Relaxed crystal structures

LaBiO4 (C2/c), relaxed in r2SCAN:
{"group": "C2/c", "cell": {"a": 7.433, "b": 11.575, "c": 5.333, "beta": 128.98}, "sites": [["La", "4e", 0, 0.139, 0.25], ["Bi", "4e", 0, 0.5952, 0.25], ["O", "8f", 0.159, 0.2882, 0.6624], ["O", "8f", 0.2306, 0.4706, 0.2215]]}

PtSnO4 (Cmmm), relaxed in r2SCAN:
{"group": "Cmmm", "cell": {"a": 6.539, "b": 6.599, "c": 3.198}, "sites": [["Pt", "2a", 0, 0, 0], ["Sn", "2c", 0.5, 0, 0.5], ["O", "4g", 0.3047, 0, 0], ["O", "4j", 0, 0.1863, 0.5]]}

PtSnO4 (P-421m), relaxed in r2SCAN:
{"group": "P-42_1m", "cell": {"a": 4.646, "c": 6.386}, "sites": [["Pt", "2c", 0, 0.5, 0.1208], ["Sn", "2c", 0, 0.5, 0.6261], ["O", "4e", 0.1892, 0.6892, 0.3698], ["O", "4e", 0.1946, 0.6946, 0.8764]]}

PtSnO4 (P21212), relaxed in r2SCAN:
{"group": "P2_12_12", "cell": {"a": 4.615, "b": 4.672, "c": 6.381}, "sites": [["Pt", "2b", 0, 0.5, 0.1207], ["Sn", "2b", 0, 0.5, 0.6261], ["O", "4c", 0.2018, 0.6768, 0.3697], ["O", "4c", 0.2109, 0.6787, 0.8765]]}

PtSnO4 (P2/c), relaxed in r2SCAN:
{"group": "P2/c", "cell": {"a": 4.548, "b": 5.708, "c": 5.256, "beta": 91.01}, "sites": [["Pt", "2e", 0, 0.1441, 0.25], ["Sn", "2f", 0.5, 0.6555, 0.25], ["O", "4g", 0.2609, 0.3866, 0.4216], ["O", "4g", 0.2329, 0.8955, 0.4289]]}

PtSnO4 (I41md), relaxed in r2SCAN:
{"group": "I4_1md", "cell": {"a": 6.564, "c": 6.4}, "sites": [["Pt", "4a", 0, 0, 0], ["Sn", "4a", 0, 0, 0.4945], ["O", "8b", 0, 0.3073, 0.0001], ["O", "8b", 0, 0.309, 0.4929]]}
